Relaxed structures: P63mc CdS(11-20) on C2/c Ta2O5(111)

1 cell of CdS(11-20) on 1 of Ta2O5(111), with [0001] along [1-10]; the film is strained by +4.6% and −1.5% in the plane and −1.8% along its normal. The learned potential PET-MAD placed the film on the substrate, for up to three pairs of terminations. DFT then relaxed up to 6 Å on each side of the interface, with the rest of the substrate held and the rest of the film rigid, and the same atoms of each slab alone.

The strained slab of P63mc CdS(11-20) alone (18 Cd and 18 S atoms), relaxed in r2SCAN+rVV10:
36
Lattice="6.841 0 0 -0.4338 7.3202 0 0 0 30.24" pbc="T T F"
S 0.541 0.621 6.889
S 3.894 3.22 6.863
Cd 5.058 1.148 7.477
Cd 1.572 2.764 7.499
Cd 4.594 4.434 8.942
Cd 0.999 6.796 8.936
S 0.333 4.336 9.035
S 3.576 6.783 9.029
S 0.52 0.698 11.032
S 3.81 3.111 11.021
Cd 4.796 0.751 11.089
Cd 1.25 3.14 11.101
S 0.279 4.372 13.082
Cd 4.562 4.393 13.083
Cd 0.996 6.817 13.082
S 3.552 6.75 13.082
S 0.496 0.712 15.12
Cd 4.779 0.733 15.12
S 3.769 3.09 15.12
Cd 1.213 3.157 15.119
S 0.279 4.372 17.157
Cd 4.562 4.393 17.158
Cd 0.996 6.817 17.157
S 3.552 6.75 17.157
Cd 4.798 0.753 19.149
Cd 1.248 3.143 19.14
S 0.522 0.7 19.207
S 3.811 3.111 19.219
S 0.338 4.336 21.209
S 3.579 6.782 21.209
Cd 4.597 4.434 21.296
Cd 1.001 6.798 21.3
Cd 1.58 2.768 22.745
Cd 5.064 1.15 22.758
S 0.547 0.625 23.349
S 3.902 3.221 23.377
